Relaxed structures from a DFT study of these cases:
- N on O's site near the interface of amorphous Al2O3 on amorphous InGaZnO4
- N on O's site with added H near the interface of amorphous Al2O3 on amorphous InGaZnO4

They can include metastable forms and reference structures, such as a clean host or a free molecule. Learned potentials proposed many of the starting structures, and made any amorphous part.

A periodic cell (Al52Ga20In20NO157Zn20, charge +1), relaxed in r2SCAN:
270
Lattice="11 0 0 0 11 0 0 0 25.6374" pbc="T T T"
Ga 8.297 3.71 0.325
O 7.585 9.453 0.271
O 0.279 9.905 0.281
In 2.578 3.932 0.49
Zn 6.904 0.221 0.621
Zn 3.541 0.514 0.652
O 5.713 7.183 0.703
Ga 5.704 5.278 1.059
O 8.979 5.294 1.089
In 10.95 6.116 1.115
In 3.564 7.475 1.107
In 9.426 9.06 1.098
O 5.873 3.179 1.178
O 1.386 7.699 1.152
O 3.855 5.353 1.337
O 3.102 2.18 1.612
O 9.088 2.625 1.625
O 3.371 9.788 1.575
Zn 10.995 2.876 1.674
O 0.42 0.948 1.791
Zn 1.499 9.624 1.851
O 0.928 4.481 2.184
O 5.872 0.211 2.349
Ga 5.854 2.047 2.564
O 9.741 7.485 2.557
O 8.886 10.477 2.621
O 6.435 5.496 2.838
Zn 8.527 5.737 2.958
O 4.31 7.692 3.112
Ga 10.452 0.249 3.179
Ga 2.902 2.003 3.406
In 4.372 9.856 3.43
Zn 8.889 2.785 3.533
O 0.527 9.694 3.575
O 7.191 2.001 3.836
O 1.221 6.716 3.817
O 4.653 2.634 3.877
Zn 5.022 4.641 3.95
Ga 1.41 4.851 3.956
Ga 10.875 7.934 3.952
O 3.036 0.343 4.129
In 6.128 7.274 4.125
In 7.475 10.871 4.244
O 1.668 2.956 4.313
O 9.36 4.471 4.274
Zn 3.028 7.091 4.515
O 10.122 1.39 4.583
O 3.256 5.122 4.588
O 6.061 9.347 4.569
O 7.987 6.861 4.935
Zn 1.802 10.209 5.051
O 3.133 8.844 5.275
Ga 5.776 2.372 5.497
O 6.205 4.182 5.502
Zn 0.147 2.848 5.625
O 8.804 10.04 5.679
O 10.652 8.005 5.775
O 0.849 4.773 5.864
In 8.226 4.928 5.931
O 6.761 0.938 6.037
O 5.158 6.735 5.966
In 2.815 3.974 6.364
O 4.209 2.314 6.585
In 8.578 8.158 6.601
In 9.858 0.48 6.721
O 0.89 10.597 6.741
Zn 0.182 6.266 6.781
In 4.601 8.524 6.776
Zn 2.821 0.9 7.097
O 1.538 2.425 7.144
O 9.79 2.577 7.114
Zn 5.63 5.355 7.319
O 9.31 6.22 7.346
Ga 0.503 8.867 7.271
O 4.325 10.535 7.329
O 1.59 7.458 7.602
O 6.802 8.759 7.654
O 7.396 4.382 7.797
In 6.538 10.903 7.787
O 3.995 4.488 8.026
O 8.538 0.398 8.403
O 10.021 8.855 8.382
In 8.113 2.568 8.555
Ga 4.423 2.704 8.559
O 6.087 1.889 8.704
In 0.289 2.993 8.788
O 4.191 8.349 8.875
Zn 8.459 5.517 9.027
O 3.352 1.134 9.106
O 5.929 6.127 9.195
Ga 4.043 10.243 9.213
O 0.09 0.988 9.438
Zn 2.309 7.425 9.355
O 9.49 3.858 9.642
In 6.305 8.146 9.682
O 5.821 10.365 9.849
O 1.667 3.92 10.006
Ga 9.98 7.935 10.016
Zn 1.759 0.566 10.178
O 8.282 7.112 10.18
Ga 4.704 5.283 10.268
O 0.47 6.951 10.346
In 9.459 0.214 10.44
O 4.522 3.422 10.385
O 2.595 9.785 10.422
Zn 6.089 1.341 10.61
O 8.001 1.72 10.647
O 3.199 6.377 10.659
Ga 2.865 3.109 11.231
O 9.76 9.347 11.243
In 1.132 5.378 11.594
In 9.164 3.06 11.717
N 3.262 9.349 11.696
O 2.235 1.494 11.763
O 5.415 5.94 11.944
Ga 4.163 7.507 11.881
Zn 7.475 6.383 11.97
O 5.849 8.491 11.964
O 5.194 1.239 12.255
O 10.992 3.657 12.292
O 8.121 4.676 12.44
Zn 4.884 10.353 12.388
O 10.094 1.029 12.453
O 2.789 4.343 12.56
Ga 0.881 1.297 12.965
Ga 9.754 8.944 13.06
O 8.243 7.816 13.207
Ga 2.182 9.129 13.28
Zn 4.36 4.952 13.409
O 0.477 8.28 13.42
O 3.284 7.421 13.466
O 0.469 5.653 13.618
Ga 5.934 2.053 13.688
O 7.802 2.221 13.723
Ga 6.62 8.484 13.767
O 1.413 10.774 13.863
O 5.868 3.863 13.979
Al 0.03 4.024 14.102
Al 7.72 4.125 14.069
O 6.166 10.235 14.056
O 0.785 2.425 14.363
O 9.462 10.01 14.527
Al 0.573 6.997 14.658
In 9.291 1.125 14.78
O 9.385 3.827 14.857
O 7.424 5.636 15.045
O 3.029 9.27 15.062
O 5.691 7.657 15.229
O 4.101 5.73 15.318
Al 3.61 7.554 15.293
O 5.31 1.501 15.376
O 10.146 7.285 15.626
Al 1.867 10.481 15.597
O 1.945 6.795 15.691
Al 6.143 10.964 15.671
O 3.032 3.415 15.787
Al 5.79 5.751 15.839
O 0.645 4.289 16.005
Al 9.773 9.04 16.013
Al 1.363 2.535 16.078
Al 2.43 5.074 16.051
Al 8.581 6.545 16.087
O 7.798 0.338 16.206
O 2.209 1.017 16.291
O 8.136 8.325 16.336
Al 4.56 2.8 16.405
O 0.403 9.72 16.361
O 10.475 1.896 16.505
Al 9.755 3.594 16.68
O 5.703 4.153 16.773
O 5.481 9.794 16.799
Al 6.474 8.275 16.939
O 8.025 2.832 17.241
O 8.89 5.172 17.198
O 3.92 7.693 17.276
O 6.644 6.444 17.361
Al 7.239 4.348 17.631
O 2.689 10.192 17.706
Al 7.866 1.169 17.773
O 2.481 5.235 17.826
O 4.26 1.97 17.919
Al 4.144 9.337 17.854
O 1.505 2.611 18.04
Al 2.6 1.074 18.135
Al 0.943 9.613 18.071
Al 2.702 6.896 18.326
O 10.289 3.546 18.493
O 1.344 7.973 18.541
O 6.45 0.558 18.642
Al 10.847 1.814 18.639
O 10.166 9.125 18.584
Al 1.135 4.329 18.654
O 6.715 8.538 18.718
O 0.836 0.235 18.829
O 9.282 0.841 18.768
O 0.1 5.773 18.902
Al 9.433 5.078 19.216
Al 7.181 6.826 19.156
O 7.438 4.774 19.335
O 8.919 6.865 19.329
Al 10.676 7.47 19.281
Al 5.088 1.548 19.465
O 4.519 9.367 19.64
Al 9.45 10.329 19.668
Al 6.35 10 19.797
O 3.308 0.924 19.883
O 3.43 6.756 19.938
O 1.87 4.253 20.345
O 0.423 1.943 20.441
O 5.926 6.418 20.356
O 5.971 2.827 20.453
O 7.961 10.197 20.519
Al 0.946 0.222 20.717
Al 4.813 7.787 20.745
Al 6.139 4.649 20.792
O 5.538 0.381 20.879
O 9.75 4.732 20.943
O 2.049 9.779 20.862
Al 3.731 10.512 20.939
O 0.091 7.501 21.012
Al 2.933 5.492 21.063
O 10.416 10.396 21.098
Al 1.286 3.008 21.479
O 6.168 8.802 21.471
O 4.365 4.599 21.646
Al 6.585 1.675 21.813
Al 0.035 5.8 21.815
Al 1.65 8.187 21.784
O 3.59 8.221 22.03
Al 7.575 9.619 22.14
O 1.8 6.282 22.163
O 8.258 2.343 22.251
O 7.181 4.862 22.306
Al 8.869 4.196 22.394
O 0.979 0.5 22.533
O 2.683 2.472 22.511
O 0.402 3.965 22.638
O 3.846 10.934 22.759
Al 4.137 3.385 22.92
Al 10.597 10.253 22.88
O 6.972 0.106 23.01
O 9.044 9.08 22.998
O 5.606 2.411 23.127
O 9.774 5.944 23.102
Al 2.451 0.864 23.309
O 0.761 8.878 23.293
Al 6.581 5.752 23.723
O 5.023 6.429 23.662
Al 4.137 7.896 23.655
Al 5.334 10.814 23.726
Al 9.269 7.468 23.772
Al 8.701 1.712 23.867
O 9.992 0.521 24.209
O 9.306 3.528 24.219
O 7.577 7.158 24.218
Al 0.095 3.906 24.336
O 5.359 9.117 24.269
O 4.063 3.476 24.692
O 2.824 8.035 24.791
O 2.126 0.521 24.967
Al 5.712 2.636 25.017
Al 1.046 8.4 25.025
O 6.694 4.589 25.106
O 5.189 0.798 25.217
O 7.501 1.931 25.18
O 1.012 5.125 25.198
O 10.267 7.664 25.238
Al 6.554 8.21 25.225
O 0.571 2.563 25.378
Al 0.43 0.733 25.533

A periodic cell (Al52Ga20In20NO157Zn20, charge +2, net moment 1 μB), relaxed in r2SCAN:
270
Lattice="11 0 0 0 11 0 0 0 25.6374" pbc="T T T"
Ga 8.29 3.708 0.32
O 7.576 9.457 0.266
O 0.26 9.899 0.266
In 2.57 3.934 0.494
Zn 6.901 0.223 0.632
Zn 3.522 0.517 0.641
O 5.692 7.185 0.693
Ga 5.693 5.281 1.051
O 8.97 5.293 1.077
In 10.94 6.112 1.105
In 3.547 7.476 1.112
In 9.414 9.059 1.094
O 5.858 3.176 1.173
O 1.372 7.699 1.15
O 3.846 5.351 1.347
O 3.084 2.175 1.611
O 9.081 2.622 1.62
O 3.35 9.802 1.582
Zn 10.989 2.869 1.664
O 0.402 0.938 1.78
Zn 1.477 9.632 1.838
O 0.919 4.478 2.173
O 5.868 0.208 2.368
O 9.727 7.486 2.546
Ga 5.836 2.05 2.558
O 8.857 10.481 2.617
O 6.424 5.503 2.825
Zn 8.514 5.746 2.939
O 4.295 7.703 3.111
Ga 10.424 0.255 3.168
Ga 2.888 2.006 3.405
In 4.343 9.868 3.436
Zn 8.877 2.796 3.524
O 0.501 9.699 3.562
O 7.173 2.023 3.83
O 1.201 6.717 3.815
O 4.637 2.645 3.869
Zn 4.993 4.651 3.917
Ga 1.393 4.853 3.944
Ga 10.858 7.937 3.939
In 6.113 7.282 4.109
O 3.024 0.362 4.168
In 7.446 10.885 4.239
O 1.655 2.962 4.309
O 9.35 4.483 4.26
Zn 3.008 7.097 4.515
O 10.111 1.395 4.579
O 3.237 5.131 4.583
O 6.022 9.359 4.604
O 7.976 6.88 4.91
Zn 1.76 10.21 5.035
O 3.096 8.853 5.264
Ga 5.776 2.4 5.481
O 6.176 4.215 5.484
Zn 0.138 2.852 5.613
O 8.78 10.061 5.678
O 10.639 8.026 5.766
O 0.829 4.773 5.855
In 8.207 4.946 5.905
O 6.785 0.988 6.04
O 5.14 6.751 5.952
In 2.801 3.996 6.358
O 4.203 2.345 6.571
In 8.571 8.172 6.573
In 9.852 0.49 6.711
Zn 0.133 6.264 6.739
In 4.621 8.575 6.708
O 0.883 10.599 6.749
Zn 2.819 0.909 7.025
O 9.793 2.588 7.111
O 1.54 2.442 7.151
Zn 5.614 5.347 7.275
O 9.274 6.244 7.33
Ga 0.502 8.863 7.276
O 4.356 10.579 7.273
O 1.557 7.415 7.569
O 6.8 8.787 7.619
O 7.395 4.376 7.763
In 6.557 10.938 7.772
O 3.978 4.499 8.049
O 8.547 0.419 8.412
O 10.032 8.867 8.399
In 8.116 2.585 8.547
Ga 4.398 2.703 8.532
O 6.078 1.94 8.691
In 0.264 3.046 8.762
O 4.149 8.389 8.816
Zn 8.407 5.544 9.01
O 3.334 1.117 9.065
Ga 4.067 10.271 9.147
O 5.958 6.104 9.154
Zn 2.346 7.239 9.249
O 0.06 1.059 9.476
O 9.47 3.894 9.642
In 6.295 8.138 9.59
O 5.821 10.434 9.807
O 1.611 3.994 10.015
Ga 9.983 7.947 10.031
Zn 1.753 0.704 10.152
Ga 4.751 5.247 10.232
O 8.29 7.126 10.183
O 4.499 3.387 10.409
O 0.49 6.978 10.369
In 9.445 0.23 10.455
O 2.62 9.91 10.462
Zn 6.036 1.43 10.584
O 3.267 6.354 10.613
O 7.986 1.744 10.661
Ga 2.805 3.207 11.233
O 9.796 9.368 11.273
N 3.016 9.197 11.534
In 9.15 3.103 11.701
In 1.042 5.42 11.65
O 5.849 8.446 11.683
O 2.247 1.566 11.768
Ga 4.237 7.463 11.832
O 5.438 5.894 11.938
Zn 7.451 6.45 11.988
O 5.332 1.056 12.302
O 10.979 3.655 12.333
Zn 5.645 10.2 12.339
O 10.089 1.005 12.494
O 8.121 4.715 12.462
O 2.733 4.418 12.588
Ga 0.882 1.325 12.952
Ga 9.82 8.992 13.097
O 8.312 7.829 13.21
Ga 2.193 9.124 13.302
Zn 4.37 4.929 13.388
O 3.341 7.493 13.408
O 0.493 8.288 13.511
Ga 5.967 2.022 13.704
O 0.337 5.691 13.672
O 7.825 2.218 13.752
O 1.465 10.794 13.825
O 5.867 3.833 13.98
Al 0.006 4.029 14.149
Al 7.728 4.127 14.077
O 6.405 10.13 14.18
O 0.742 2.404 14.387
Ga 7.106 8.46 14.397
O 9.452 9.963 14.63
In 9.324 1.103 14.787
Al 0.515 7.008 14.754
O 9.367 3.827 14.91
O 7.425 5.65 15.056
O 3.065 9.277 15.065
O 4.102 5.724 15.284
Al 3.637 7.558 15.252
O 5.668 7.611 15.323
O 5.339 1.465 15.386
Al 1.91 10.511 15.556
O 1.971 6.803 15.668
Al 6.192 10.96 15.749
O 3.049 3.409 15.775
Al 5.781 5.721 15.844
O 10.127 7.305 15.813
O 0.677 4.293 15.996
Al 2.449 5.072 16.036
Al 1.373 2.537 16.083
Al 8.561 6.497 16.174
O 7.988 8.323 16.196
Al 9.799 9.075 16.218
O 7.847 0.322 16.269
O 2.241 1.028 16.285
O 0.476 9.738 16.321
Al 4.567 2.778 16.396
O 10.477 1.882 16.535
Al 9.713 3.545 16.718
O 5.699 4.141 16.775
O 5.484 9.783 16.838
Al 6.351 8.197 17.031
O 8.879 5.124 17.242
O 8 2.819 17.291
O 3.963 7.696 17.316
O 6.685 6.396 17.394
Al 7.211 4.332 17.681
O 2.714 10.22 17.719
Al 7.869 1.163 17.823
O 2.498 5.239 17.814
O 4.281 1.968 17.921
Al 4.142 9.351 17.888
O 1.52 2.604 18.04
Al 0.997 9.634 18.02
Al 2.628 1.089 18.134
Al 2.707 6.897 18.332
O 10.078 9.123 18.36
O 10.3 3.527 18.506
O 1.334 7.99 18.509
Al 10.855 1.8 18.646
Al 1.151 4.322 18.639
O 6.445 0.536 18.655
O 6.725 8.498 18.748
O 0.817 0.209 18.82
O 9.287 0.84 18.798
O 0.107 5.763 18.849
Al 9.449 5.062 19.208
Al 7.192 6.789 19.212
Al 10.687 7.45 19.221
O 8.936 6.866 19.29
O 7.434 4.78 19.374
Al 5.092 1.54 19.477
Al 9.451 10.294 19.62
O 4.527 9.361 19.656
Al 6.35 9.982 19.821
O 3.316 0.923 19.88
O 3.411 6.759 19.949
O 1.858 4.252 20.338
O 0.432 1.918 20.435
O 5.909 6.406 20.383
O 5.97 2.821 20.454
O 7.978 10.163 20.506
Al 0.948 0.194 20.702
Al 6.12 4.636 20.825
Al 4.806 7.781 20.768
O 2.066 9.77 20.846
O 5.542 0.374 20.888
O 9.75 4.742 20.931
Al 3.736 10.514 20.948
O 0.104 7.497 20.952
O 10.44 10.311 21.039
Al 2.92 5.486 21.07
Al 1.272 3.003 21.473
O 6.17 8.799 21.473
O 4.347 4.582 21.65
Al 6.585 1.673 21.823
Al 0.026 5.809 21.804
Al 1.652 8.181 21.771
O 3.584 8.216 22.039
Al 7.577 9.617 22.142
O 8.257 2.342 22.245
O 1.782 6.281 22.16
O 7.179 4.857 22.315
Al 8.873 4.199 22.393
O 0.961 0.468 22.512
O 2.66 2.46 22.509
O 0.38 3.957 22.627
O 3.839 10.935 22.76
Al 4.117 3.368 22.926
Al 10.588 10.227 22.854
O 6.971 0.103 23.008
O 9.044 9.073 22.988
O 5.593 2.404 23.127
O 9.763 5.953 23.082
Al 2.427 0.848 23.3
O 0.751 8.855 23.275
O 5.015 6.425 23.647
Al 6.574 5.752 23.727
Al 4.129 7.893 23.665
Al 5.328 10.816 23.73
Al 9.258 7.465 23.775
Al 8.697 1.712 23.864
O 9.984 0.512 24.186
O 9.299 3.531 24.213
O 7.567 7.161 24.218
Al 0.09 3.898 24.331
O 5.351 9.117 24.265
O 4.05 3.468 24.694
O 2.813 8.035 24.794
O 2.107 0.507 24.957
Al 5.703 2.633 25.018
Al 1.034 8.393 25.017
O 6.683 4.589 25.107
O 5.184 0.795 25.223
O 7.495 1.931 25.175
O 1.006 5.119 25.188
O 10.258 7.657 25.233
Al 6.544 8.214 25.226
O 0.558 2.552 25.368
Al 0.411 0.724 25.52

A periodic cell (Al52Ga20In20NO157Zn20, charge +3), relaxed in r2SCAN:
270
Lattice="11 0 0 0 11 0 0 0 25.6374" pbc="T T T"
Ga 8.3 3.703 0.318
O 7.564 9.463 0.276
O 0.25 9.9 0.267
In 2.576 3.934 0.514
Zn 6.89 0.224 0.662
Zn 3.524 0.525 0.656
O 5.674 7.2 0.702
Ga 5.699 5.295 1.046
O 8.96 5.293 1.077
In 10.928 6.11 1.091
In 3.54 7.475 1.15
In 9.401 9.059 1.091
O 5.853 3.196 1.175
O 1.367 7.701 1.17
O 3.852 5.346 1.389
O 9.104 2.624 1.625
O 3.095 2.164 1.664
Zn 0.012 2.877 1.673
O 3.312 9.88 1.703
O 0.412 0.939 1.784
Zn 1.445 9.632 1.839
O 0.923 4.505 2.173
O 5.852 0.233 2.411
O 9.703 7.485 2.549
Ga 5.805 2.074 2.556
O 8.831 10.494 2.61
O 6.415 5.544 2.829
Zn 8.484 5.754 2.93
Ga 10.395 0.275 3.146
O 4.265 7.726 3.147
Ga 2.887 2.015 3.457
Zn 8.882 2.831 3.518
In 4.297 9.899 3.541
O 0.458 9.703 3.561
O 7.159 2.09 3.819
O 4.632 2.68 3.89
Zn 4.963 4.688 3.873
O 1.187 6.726 3.874
Ga 10.826 7.931 3.943
Ga 1.378 4.862 3.954
In 6.082 7.317 4.147
In 7.427 10.92 4.226
O 1.596 2.97 4.267
O 9.355 4.519 4.258
O 3.029 0.464 4.462
O 10.084 1.39 4.577
O 3.22 5.122 4.605
Zn 3.002 7.102 4.559
O 6.014 9.396 4.619
O 7.924 6.887 4.958
Zn 1.66 10.177 5.039
O 3.058 8.887 5.291
Ga 5.852 2.481 5.449
O 6.183 4.307 5.472
Zn 0.166 2.829 5.607
O 8.686 10.077 5.735
O 10.587 8.032 5.769
O 0.838 4.761 5.899
In 8.226 4.945 5.922
O 6.854 1.082 6.04
O 5.019 6.799 5.968
In 2.813 4.047 6.408
O 4.289 2.44 6.582
In 8.527 8.168 6.585
In 9.837 0.516 6.688
Zn 3.009 0.923 6.673
Zn 0.122 6.275 6.72
O 0.801 10.581 6.746
In 4.495 8.569 6.822
O 1.623 2.407 7.13
O 9.787 2.648 7.071
Zn 5.623 5.394 7.233
O 4.46 10.616 7.249
O 9.274 6.238 7.342
Ga 0.446 8.861 7.291
O 1.52 7.421 7.578
O 6.734 8.744 7.638
In 6.622 10.902 7.686
O 7.362 4.391 7.798
O 4.013 4.523 8.115
O 8.553 0.428 8.387
O 9.982 8.85 8.426
In 8.116 2.584 8.548
Ga 4.446 2.682 8.523
O 6.097 1.894 8.706
In 0.254 3.12 8.674
O 3.85 8.593 8.924
Zn 8.442 5.524 9.009
O 3.388 1.087 9.086
O 5.827 6.246 9.082
Ga 4.159 10.395 9.165
Zn 2.235 7.303 9.316
O 10.966 1.136 9.36
O 9.484 3.902 9.643
In 6.33 8.18 9.65
O 5.926 10.4 9.787
Zn 1.695 0.827 9.871
O 1.613 4.001 9.982
Ga 9.945 7.925 10.043
Ga 4.657 5.223 10.05
O 8.254 7.081 10.2
In 9.454 0.197 10.406
O 4.489 3.367 10.384
O 0.461 6.963 10.384
Zn 6.091 1.391 10.597
O 8.013 1.736 10.645
O 3.255 6.377 10.626
O 1.649 9.877 10.735
Ga 2.801 3.17 11.197
O 9.672 9.333 11.26
N 2.716 9.781 11.354
O 2.197 1.511 11.622
In 1.03 5.378 11.64
In 9.213 3.034 11.699
O 5.644 8.46 11.664
O 5.511 5.732 11.882
Ga 4.353 7.175 11.931
Zn 7.527 6.347 11.999
O 5.367 1.038 12.312
O 0.048 3.583 12.345
O 10.129 0.943 12.397
Zn 5.609 10.18 12.407
O 8.216 4.653 12.488
O 2.752 4.372 12.569
Ga 0.894 1.304 12.889
Ga 9.82 8.983 13.076
O 8.296 7.81 13.184
O 3.337 7.554 13.343
Ga 2.232 9.126 13.287
Zn 4.413 4.716 13.389
O 0.52 8.292 13.455
O 0.288 5.678 13.623
Ga 6.068 1.944 13.725
O 7.919 2.166 13.768
O 1.546 10.806 13.801
O 5.944 3.755 13.98
Al 7.782 4.088 14.097
Al 0.021 4.003 14.161
O 6.44 10.116 14.197
O 0.631 2.285 14.4
Ga 7.138 8.442 14.416
O 9.476 9.937 14.623
Al 0.532 6.996 14.698
In 9.419 1.074 14.821
O 9.391 3.827 14.957
O 7.443 5.636 15.041
O 3.103 9.268 15.048
O 4.136 5.711 15.206
Al 3.662 7.551 15.248
O 5.684 7.6 15.317
O 5.392 1.431 15.4
O 2.001 6.783 15.59
Al 1.957 10.504 15.554
O 3.097 3.382 15.721
Al 5.799 5.717 15.834
O 10.16 7.292 15.779
Al 6.243 10.933 15.783
O 0.765 4.283 15.894
Al 2.488 5.054 15.989
Al 1.39 2.527 16.07
Al 8.606 6.467 16.145
O 8.015 8.287 16.197
Al 9.83 9.058 16.226
O 7.9 0.296 16.294
O 2.263 1.028 16.277
O 0.505 9.737 16.3
Al 4.598 2.751 16.387
O 10.488 1.882 16.587
Al 9.659 3.505 16.76
O 5.705 4.134 16.754
O 5.511 9.752 16.843
Al 6.379 8.17 17.043
O 8.878 5.117 17.249
O 7.981 2.813 17.318
O 3.96 7.679 17.293
O 6.671 6.373 17.402
Al 7.195 4.346 17.696
O 2.739 10.212 17.69
Al 7.884 1.149 17.845
O 2.508 5.235 17.773
O 4.298 1.963 17.916
Al 4.159 9.331 17.887
O 1.542 2.613 18.022
Al 1.02 9.633 18.006
Al 2.644 1.086 18.131
Al 2.717 6.882 18.329
O 10.094 9.123 18.335
O 10.312 3.528 18.509
O 1.349 7.987 18.492
Al 10.875 1.796 18.642
Al 1.178 4.321 18.64
O 6.451 0.52 18.652
O 0.848 0.209 18.807
O 9.305 0.838 18.816
O 0.127 5.759 18.837
O 6.745 8.483 18.756
Al 9.466 5.062 19.214
Al 7.206 6.777 19.23
Al 10.707 7.445 19.216
O 8.955 6.863 19.288
O 7.441 4.783 19.387
Al 5.104 1.534 19.478
Al 9.463 10.282 19.62
O 4.538 9.349 19.655
Al 6.361 9.97 19.828
O 3.332 0.916 19.873
O 3.418 6.75 19.946
O 1.878 4.25 20.335
O 0.457 1.914 20.427
O 5.917 6.403 20.396
O 5.976 2.818 20.458
O 7.991 10.154 20.508
Al 0.965 0.189 20.699
Al 6.124 4.633 20.839
Al 4.812 7.777 20.779
O 2.084 9.766 20.845
O 5.554 0.37 20.889
O 9.763 4.743 20.935
O 0.121 7.493 20.946
O 10.461 10.299 21.03
Al 3.752 10.514 20.95
Al 2.93 5.486 21.08
Al 1.284 3.002 21.472
O 6.176 8.801 21.477
O 4.355 4.582 21.666
Al 6.59 1.674 21.83
Al 0.035 5.81 21.812
Al 1.663 8.179 21.773
O 3.589 8.205 22.05
Al 7.583 9.621 22.149
O 1.79 6.278 22.168
O 8.26 2.346 22.252
O 7.187 4.859 22.323
Al 8.882 4.2 22.398
O 0.97 0.462 22.512
O 2.665 2.456 22.515
O 0.391 3.956 22.627
O 3.849 10.937 22.764
Al 4.117 3.367 22.939
Al 10.599 10.225 22.851
O 6.98 0.109 23.015
O 9.053 9.076 22.992
O 5.594 2.402 23.138
O 9.768 5.956 23.086
Al 2.434 0.842 23.305
O 0.762 8.851 23.279
Al 6.578 5.758 23.731
O 5.018 6.432 23.668
Al 4.13 7.899 23.683
Al 5.336 10.825 23.74
Al 9.26 7.466 23.777
Al 8.699 1.709 23.869
O 9.994 0.518 24.187
O 9.314 3.528 24.22
O 7.569 7.167 24.229
Al 0.107 3.894 24.332
O 5.352 9.126 24.269
O 4.047 3.465 24.709
O 2.826 8.061 24.831
O 2.115 0.498 24.965
Al 5.709 2.64 25.026
Al 1.037 8.397 25.023
O 6.685 4.595 25.109
O 5.188 0.797 25.243
O 7.5 1.939 25.188
O 1.016 5.121 25.19
O 10.261 7.658 25.238
Al 6.537 8.218 25.231
O 0.584 2.555 25.378
Al 0.415 0.727 25.518
